Relaxed structures: amorphous Si39As24Se37

A learned potential made each cell by melting and quenching, and DFT then relaxed it at 0 K.

A cell of the glass, with its volume free (24 As, 37 Se and 39 Si atoms), relaxed in r2SCAN+rVV10:
100
Lattice="14.1359 0 0 0 14.1359 0 0 0 14.1359" pbc="T T T"
Se 6.927 2.299 0.288
Si 9.188 2.5 0.273
Se 1.579 5.318 0.303
Se 3.06 11.588 0.372
Se 0.633 9.034 0.515
As 6.877 6.429 0.629
Si 11.105 13.034 0.618
Si 11.951 4.232 0.861
Se 7.589 12.299 1.236
Se 12.544 6.414 1.396
Se 9.785 9.133 1.404
As 9.732 4.444 1.538
As 0.103 0.871 1.593
Si 10.341 0.942 1.571
Si 9.714 11.424 1.637
As 13.236 12.75 1.713
Si 12.338 2.25 2.091
Se 4.554 4.56 2.9
Si 6.565 5.711 2.87
As 6.1 9.433 2.953
Si 8.499 9.437 3.302
Se 8.862 0.954 3.38
Si 8.047 12.933 3.399
Se 13.526 9.756 3.827
Si 0.701 0.758 3.875
Si 11.989 13.062 3.917
As 9.747 11.413 4.022
Se 1.881 2.661 4.332
Se 7.779 4.329 4.285
Si 6.52 7.522 4.306
As 12.065 2.952 4.375
Se 0.54 6.002 4.375
Se 1.718 12.961 4.512
Se 6.18 12.817 4.741
Si 5.604 3.893 4.827
As 3.126 8.275 4.791
Si 13.804 11.819 4.839
Si 6.103 10.518 5.04
Si 0.054 3.882 5.067
As 8.727 7.873 5.089
Se 12.898 0.82 5.214
Se 5.523 1.699 5.401
Si 4.876 7.142 5.942
Si 13.731 9.03 5.991
Si 1.302 7.428 6.085
As 3.969 10.205 6.184
As 8.092 9.938 6.308
Se 4.615 4.945 6.598
Se 11.967 7.796 6.767
Se 9.091 0.789 6.877
Se 14.028 11.059 7.029
Si 7.044 1.85 7.141
Se 14.115 3.374 7.306
As 4.709 8.524 7.864
As 7.808 3.943 8.02
Si 9.748 2.523 8.243
As 1.312 6.249 8.164
Si 6.914 9.275 8.241
Si 12.013 3.323 8.308
Si 13.116 6.854 8.522
As 10.682 10.517 8.723
Se 5.966 0.912 8.923
Se 11.489 5.37 9.208
As 11.109 12.923 9.202
Se 6.919 11.347 9.27
As 1.832 8.348 9.482
As 2.983 2.468 9.795
Se 8.158 8.099 9.771
Se 12.581 1.781 9.931
Se 4.844 6.122 9.957
As 6.935 2.836 10.099
Si 8.795 10.305 10.111
Si 13.69 8.268 10.322
Si 10.308 1.793 10.452
Si 4.805 3.859 10.472
Si 12.094 10.027 10.615
As 9.349 13.792 10.811
Se 1.295 3.819 10.932
As 12.656 12.302 11.083
Si 3.079 7.1 11.162
Se 1.641 10.804 11.405
Se 4.501 13.422 11.571
Si 3.163 1.156 11.797
Se 13.341 6.615 11.902
As 8.43 5.037 11.993
Se 1.155 0.164 12.252
Si 9.947 3.197 12.33
Se 10.943 9.035 12.35
Si 2.489 5.204 12.355
As 9.206 10.684 12.436
Si 10.701 12.612 12.403
Si 2.603 12.564 12.477
Si 4.498 4.081 12.742
Se 12.179 3.622 12.798
Se 4.089 8.403 12.8
Si 2.343 9.772 13.322
Si 6.669 4.411 13.542
Se 3.612 2.238 13.756
As 9.258 6.248 14.049
Si 0.044 6.927 14.011

A cell of the glass, with its volume free (24 As, 37 Se and 39 Si atoms), relaxed in r2SCAN+rVV10:
100
Lattice="13.9306 0 0 0 13.9306 0 0 0 13.9306" pbc="T T T"
Si 7.005 10.233 0.086
Si 5.779 13.51 0.078
Se 8.713 5.23 0.455
Si 13.851 9.872 0.529
As 13.768 4.844 0.581
Si 2.575 12.965 0.737
Si 8.042 13.638 0.737
Se 6.896 8.065 0.866
Si 12.074 3.19 1.036
Si 9.729 3.312 1.128
Se 12.618 11.833 1.106
Se 3.408 4.398 1.218
As 4.136 0.76 1.306
As 5.398 11.454 1.265
As 2.096 9.95 1.598
Si 10.361 11.103 1.728
Se 10.408 8.808 1.759
Si 12.672 8.559 2.075
Si 1.43 4.104 2.394
Si 13.313 6.328 2.411
Se 1.843 12.095 2.716
Se 6.666 3.252 2.942
Si 8.397 0.065 3.051
Si 8.775 2.389 3.112
Se 1.49 1.867 3.154
Si 11.978 3.31 3.386
Se 11.568 5.565 3.625
As 1.456 6.453 3.614
Si 10.125 12.508 3.692
Se 12.167 13.542 3.751
Se 13.065 9.828 3.955
Se 6.518 13.373 4.2
Se 8.314 6.103 4.294
Se 4.649 6.667 4.365
As 8.082 9.927 4.483
Si 13.739 2.478 4.58
Se 10.221 2.752 4.821
Si 0.824 8.568 4.927
Si 6.225 3.211 5.25
Si 6.394 5.553 5.387
As 9.236 7.951 5.518
Se 2.434 10.096 5.613
Se 9.737 11.334 5.587
Si 13.065 0.536 5.67
Se 4.182 2.184 5.651
Se 1.076 13.293 5.816
Si 0.976 5.703 5.873
Se 6.279 9.99 6.154
Se 13.778 3.817 6.421
As 7.276 0.007 6.51
As 7.907 2.342 6.567
Si 4.277 7.026 6.584
As 13.666 7.48 6.766
Si 7.475 8.292 7.108
Se 2.92 5.192 7.244
Si 5.216 0.902 7.252
Si 3.124 8.892 7.44
Se 11.815 0.799 7.576
As 6.303 6.303 7.64
Si 1.766 13.753 7.936
Se 3.933 13.025 7.961
As 1.166 8.243 8.598
Se 10.338 6.199 8.745
As 1.479 2.039 8.796
Se 8.364 9.439 8.882
Se 11.961 9.684 9.045
Se 5.914 2.126 9.101
As 4.311 9.706 9.245
Si 13.372 0.871 9.35
As 2.148 6.199 9.402
As 0.277 12.542 9.378
Si 10.19 8.31 9.637
As 9.942 2.506 9.85
As 4.381 7.364 9.99
Si 10.58 4.725 10.522
Si 2.425 1.093 10.764
Si 4.727 1.413 10.935
Si 12.041 2.136 11.002
Se 12.802 4.332 10.987
As 2.064 12.667 11.06
Se 7.413 6.361 11.168
Si 12.034 9.997 11.283
Se 11.481 12.257 11.452
As 8.208 2.495 11.614
Se 5.642 13.34 11.711
Se 6.622 9.86 11.803
Se 10.414 8.5 11.932
Si 8.806 4.826 12.145
Se 0.182 9.592 12.2
Se 4.948 3.231 12.308
Se 3.995 7.317 12.446
Si 6.211 7.758 12.622
As 1.323 2.085 12.654
Si 1.061 13.656 12.994
Si 12.688 13.191 13.146
Si 11.774 1.427 13.313
As 9.35 1.482 13.553
As 3.491 10.967 13.691
Si 3.388 2.54 13.834
As 8.978 11.608 13.81

A cell of the glass, with its volume free (24 As, 37 Se and 39 Si atoms), relaxed in r2SCAN+rVV10:
100
Lattice="14.1059 0 0 0 14.1059 0 0 0 14.1059" pbc="T T T"
Se 3.659 8.393 0.063
Se 10.453 6.584 0.326
Se 13.824 8.446 0.585
Se 6.167 11.145 0.736
Si 5.719 0.987 0.833
As 1.661 0.74 0.865
As 7.537 4.496 0.857
Se 9.381 1.553 1.082
Si 0.355 2.776 1.125
Si 11.686 8.121 1.459
Si 9.031 13.474 1.627
Se 12.629 13.775 1.725
Si 3.697 1.49 1.839
Si 7.385 2.32 1.818
Si 6.649 13.121 1.789
Si 5.988 5.95 1.896
Si 8.945 6.018 1.994
As 13.122 11.447 1.998
Se 12.419 2.707 2.109
Si 3.389 3.795 2.077
Se 10.146 9.718 2.086
As 2.86 11.793 2.31
As 1.22 4.229 2.749
As 7.38 7.734 2.685
Se 12.751 7.34 3.312
Si 3.441 13.88 3.364
Se 4.675 5.021 3.492
Si 0.832 11.592 3.529
Si 10.271 13.053 3.614
Si 13.123 0.955 3.695
As 11.473 10.923 3.776
As 5.493 12.882 3.926
As 9.623 5.009 4.022
As 4.368 10.595 3.962
Se 6.984 2.105 4.118
Si 1.063 2.448 4.448
Si 11.073 6.745 4.723
Se 0.996 9.674 4.748
Se 11.093 0.727 4.813
Si 8.093 6.757 4.775
Si 0.347 13.397 4.893
Si 7.087 0.045 5.159
As 2.335 0.454 5.272
Se 8.684 12.541 5.297
As 9.648 8.373 5.726
Se 0.56 6.556 5.899
Si 2.84 10.405 5.907
Se 6.187 6.319 5.982
Se 2.509 3.414 6.143
Se 12.964 3.548 6.268
Si 12.52 5.808 6.279
Se 13.354 12.718 6.826
Se 8.672 3.544 6.88
Si 0.828 4.578 6.962
Se 6.038 0.611 7.125
As 3.128 12.277 7.374
Si 7.155 5.082 7.648
As 3.101 8.684 7.621
Si 10.076 7.599 7.985
Si 7.399 2.168 8.185
As 0.634 8.732 8.256
Se 11.807 6.176 8.387
Si 0.954 12.458 8.358
Si 8.245 6.625 8.941
Se 6.869 8.464 8.935
As 4.221 10.541 8.886
Se 8.293 11.913 8.91
As 5.748 3.747 9.055
Se 1.006 4.683 9.215
Se 9.141 1.212 9.265
As 1.196 0.478 9.46
Se 10.53 9.203 9.567
Si 0.915 6.918 9.828
Si 0.747 10.574 9.81
Si 8.369 9.891 9.94
As 3.612 0.09 10.002
Si 8.428 13.54 10.534
Se 8.941 5.423 10.751
Se 2.997 6.964 10.795
Si 2.822 10.677 10.834
Si 6.866 4.468 11.092
Se 13.4 6.843 11.442
As 3.776 2.065 11.501
Se 13.311 10.613 11.548
As 6.32 13.176 11.549
As 0.719 13.759 11.738
As 3.051 12.771 11.978
Se 10.187 13.715 12.003
Se 7.718 9.656 12.122
Se 7.5 2.586 12.198
Se 6.061 6.406 12.162
Si 2.522 8.728 12.164
Si 0.111 8.705 12.451
Si 5.733 1.159 12.609
Si 1.739 1.523 12.755
Se 0.243 3.275 12.976
Si 7.495 11.719 13.074
As 9.733 12.147 13.798
Se 3.56 4.401 13.947
Si 4.727 6.35 14.035

A cell of the glass, with its volume free (24 As, 37 Se and 39 Si atoms), relaxed in r2SCAN+rVV10:
100
Lattice="13.7092 0 0 0 13.7092 0 0 0 13.7092" pbc="T T T"
Si 9.267 10.221 0.025
Si 8.58 0.238 0.534
Si 8.971 2.599 0.661
Se 12.88 11.954 0.826
Se 9.109 6.524 0.914
Se 5.233 7.71 0.924
Se 0.613 8.814 0.894
As 6.459 12.997 1.129
As 6.855 3.706 1.163
Se 12.674 5.565 1.285
Si 3.628 6.098 1.316
Se 13.604 1.992 1.366
As 7.373 10.659 1.43
Se 10.525 9.134 1.659
Si 12.613 9.981 1.908
Se 10.126 13.104 2.075
Si 12.226 3.575 2.306
Se 3.792 4.041 2.364
Se 10.031 3.086 2.655
Se 2.856 7.198 3.178
Si 8.562 11.777 3.151
As 6.967 13.539 3.512
Si 0.329 1.736 3.588
Se 4.825 10.086 3.81
As 3.21 11.911 3.999
Se 13.038 13.441 4.084
Si 4.041 5.44 4.165
Se 10.722 7.026 4.241
Se 12.984 9.995 4.181
Se 2.436 1.494 4.375
Se 13.048 3.633 4.436
Se 6.267 5.957 4.377
Si 5.471 12.107 4.581
Si 11.149 9.032 5.25
Si 9.367 10.669 5.159
Se 10.104 0.857 5.741
Se 9.162 4.064 5.804
Se 1.12 7.635 5.758
Se 3.114 4.575 6.066
Si 0.299 13.275 6.129
Si 10.087 6.074 6.214
Si 7.197 5.178 6.396
As 2.309 12.019 6.359
Si 10.348 12.405 6.392
As 7.406 10.021 6.517
As 1.454 1.576 6.722
Se 6.208 12.184 6.74
Se 4.69 7.816 6.837
Si 2.734 6.629 7.024
Se 8.291 7.197 7.044
As 12.507 11.808 7.211
Se 6.734 1.862 7.331
Si 11.925 8.418 7.537
As 3.133 0.129 7.734
Si 8.911 1.212 7.704
Se 11.835 6.092 7.66
Si 0.596 8.506 7.818
Si 2.053 10.328 8.053
As 6.296 4.036 8.216
As 4.296 9.56 8.447
As 9.276 12.587 8.509
Si 8.518 10.291 8.69
Se 10.166 2.45 9.198
As 1.666 6.77 9.178
Si 11.561 12.573 9.221
Si 10.487 9.122 9.296
As 0.122 1.743 9.581
Se 8.719 5.655 9.82
As 1.282 11.792 9.793
Si 3.556 8.021 10.082
Si 11.666 0.976 10.175
As 3.065 3.334 10.236
Se 7.118 10.054 10.501
As 5.288 6.455 10.634
Si 11.579 10.745 10.648
Si 9.774 7.449 10.835
Se 4.72 13.131 10.786
As 0.097 9.948 11.08
Se 6.949 2.585 11.211
As 0.782 3.314 11.335
Si 3.103 11.59 11.317
Si 3.282 1.221 11.42
Si 8.463 4.309 11.637
As 0.937 0.842 11.725
Si 4.1 4.789 11.879
Se 11.752 6.971 11.92
Se 3.495 9.397 11.933
As 8.845 13.432 11.916
Si 8.222 8.702 12.126
Si 10.45 11.757 12.411
As 11.207 0.373 12.474
As 10.422 3.43 12.621
Si 6.336 7.238 12.65
Si 5.543 3.206 12.953
Se 2.363 5.687 13.16
Si 0.627 10.701 13.301
Si 7.543 5.422 13.419
Se 2.441 12.109 13.452
Se 4.008 1.624 13.563
Si 10.91 5.592 13.552

A cell of the glass, with its volume free (24 As, 37 Se and 39 Si atoms), relaxed in r2SCAN+rVV10:
100
Lattice="13.9442 0 0 0 13.9442 0 0 0 13.9442" pbc="T T T"
Si 12.767 5.537 0.199
Si 10.245 2.48 0.378
As 5.432 9.288 0.363
Si 1.005 4.819 0.58
Si 1.815 10.016 0.746
Si 4.788 12.858 0.734
Si 12.935 7.788 0.979
Se 10.824 4.613 1.085
As 0.228 11.801 1.052
Si 7.816 0.114 1.198
Se 11.583 0.854 1.269
Se 8.138 2.409 1.264
Si 3.938 10.771 1.45
Si 10.001 13.083 1.433
Si 2.334 6.593 1.479
Si 9.53 8.574 1.454
As 1.286 2.766 1.899
Se 8.013 6.915 1.987
As 8.289 10.537 2.096
As 0.938 8.37 2.269
Si 6.655 8.73 2.306
Se 11.471 8.495 2.638
Si 5.894 13.741 2.603
Se 3.701 5.678 3.054
Se 5.087 1.818 3.233
As 13.148 2.904 3.331
Si 10.644 12.537 3.669
As 1.83 0.084 3.839
Si 4.334 10.59 3.797
As 2.149 4.024 3.858
As 13.931 5.187 3.85
Se 5.41 8.562 4.179
Se 12.832 12.121 4.206
Se 9.321 10.771 4.264
As 6.056 12.109 4.374
As 10.49 0.645 4.935
Si 3.708 0.883 4.871
Si 0.325 1.467 4.955
Se 2.529 10.454 5.215
As 10.221 4.322 5.438
Se 7.384 1.663 5.656
Se 9.133 7.803 5.776
As 12.628 13.835 5.945
Si 13.479 5.107 6.178
As 5.018 13.332 6.208
Se 6.733 4.909 6.39
As 8.635 13.683 6.352
Se 3.795 2.486 6.528
Se 12.622 7.19 6.587
Si 8.415 3.379 6.741
Se 12.044 3.393 6.699
Si 10.531 6.298 6.735
Si 1.541 2.49 6.763
Si 3.217 11.916 6.871
Se 6.94 10.199 7.362
Se 1.25 4.661 7.568
As 4.512 7.343 7.616
Si 8.195 8.308 7.782
Se 1.267 12.873 7.755
Si 6.707 6.423 8.108
Si 8.643 0.44 8.644
Si 1.423 1.081 8.611
Si 5.246 9.35 8.63
Se 8.938 2.695 8.879
Se 10.222 5.617 8.91
Se 3.559 10.831 8.875
Se 9.821 9.266 9.119
Se 13.207 1.453 9.314
Se 6.676 13.526 9.446
Se 3.307 6.637 9.579
Se 10.345 13.171 9.598
As 3.129 1.811 10.122
Se 6.696 5.267 10.059
Si 10.603 7.437 10.223
Si 5.19 6.785 10.834
Se 6.019 8.93 10.766
As 12.934 7.642 10.874
As 3.914 13.636 11.153
Si 13.047 0.423 11.313
Se 0.266 12.269 11.463
As 6.144 0.699 11.556
Si 10.792 0.027 11.707
As 12.883 5.27 11.76
Se 10.048 2.193 12.032
Si 1.921 2.645 12.014
As 1.431 5.004 12.13
Se 9.307 6.923 12.061
Se 9.179 10.659 12.288
Se 2.277 9.008 12.635
Se 4.864 5.94 12.911
Si 12.451 8.866 12.892
As 0.031 1.621 13.083
Si 10.121 8.743 13.149
Si 12.783 11.197 13.148
Si 10.591 12.178 13.267
As 6.761 12.879 13.266
Si 3.325 0.158 13.403
Si 1.076 13.456 13.47
Se 3.597 2.428 13.619
Si 3.744 7.676 13.89

A cell of the glass, with its volume free (24 As, 37 Se and 39 Si atoms), relaxed in r2SCAN+rVV10:
100
Lattice="14.1261 0 0 0 14.1261 0 0 0 14.1261" pbc="T T T"
Si 1.794 1 0.121
Se 1.703 7.714 0.112
Se 7.921 9.267 0.179
Se 12.693 14.083 0.168
Se 4.047 0.75 0.434
Se 11.317 3.2 0.529
As 11.329 10.369 0.636
Si 10.058 5.144 0.675
Se 3.832 4.531 0.872
Si 13.495 3.786 1.033
Si 9.894 8.52 1.179
Se 5.475 11.927 1.697
Si 0.835 2.154 1.881
Si 2.381 7.615 2.333
As 1.994 10.817 2.304
Se 4.631 8.216 2.412
Si 4.115 13.661 2.401
Si 2.541 3.635 2.539
Se 13.462 5.595 2.483
Se 12.024 11.625 2.592
Se 7.252 0.997 2.935
As 9.717 5.278 3.041
Si 4.307 10.439 2.972
As 7.535 6.416 3.149
Si 1.534 5.611 3.231
Se 8.462 11.161 3.156
As 9.666 7.698 3.441
Si 2.165 12.891 3.458
Si 0.87 0.729 3.729
Si 5.132 1.03 3.861
As 1.731 9.137 4.09
Si 7.847 13.184 4.082
Si 10.394 11.714 4.214
As 3.93 3.073 4.375
As 13.449 8.761 4.403
Se 13.014 0.033 4.57
Se 9.854 13.834 4.935
Se 5.139 10.532 5.172
Si 2.141 1.801 5.433
Se 7.722 3.454 5.51
Si 7.333 5.738 5.463
Se 1.818 5.905 5.494
As 2.239 12.14 5.732
Si 6.306 12.484 5.71
Se 12.371 5.413 5.831
Si 13.979 6.999 5.968
Si 14.04 12.674 6.02
As 5.437 0.471 6.137
Se 10.787 10.481 6.134
Si 13.088 10.472 6.06
Se 5.216 6.206 6.336
Si 3.194 0.027 6.517
Se 0.872 2.801 7.095
Se 9.152 6.291 7.177
Si 8.689 4.019 7.525
As 7.591 12.194 7.731
Si 11.365 5.547 7.891
Se 13.443 13.497 8.076
Si 0.058 7.752 8.199
Se 7.451 8.761 8.17
Se 13.893 10.019 8.177
Si 5.797 7.189 8.303
As 10.819 3.27 8.374
Si 0.903 0.984 8.539
Se 3.025 0.183 8.771
Se 4.109 10.593 8.797
Si 6.411 10.612 8.951
As 6.877 3.419 9.078
Si 4.027 8.382 9.386
Se 12.654 6.642 9.483
Se 2.479 5.386 9.627
As 6.697 13.58 9.67
As 6.942 5.696 9.927
As 1.788 7.682 9.863
As 8.94 0.401 10.031
Si 8.378 2.593 10.747
As 10.362 3.888 10.728
Si 0.377 1.067 10.827
Se 12.259 1.361 10.904
As 9.179 5.97 11.146
As 6.844 11.506 11.127
As 9.326 11.073 11.304
Se 12.906 11.864 11.301
Se 4.909 8.377 11.544
As 0.935 12.892 11.48
Se 3.652 2.8 11.601
Si 3.445 5.072 11.674
Si 5.49 6.166 11.763
Si 9.554 13.329 11.982
Si 11.864 13.67 12.209
Si 1.504 2.414 12.396
Se 7.597 2.718 12.894
As 0.267 4.387 13.007
Si 8.363 4.883 13.15
Si 2.239 5.541 13.651
Si 9.217 11.074 13.736
Se 6.562 6.148 13.793
As 0.729 13.024 13.946
Se 11.115 7.026 14.025
Se 8.539 13.265 14.061
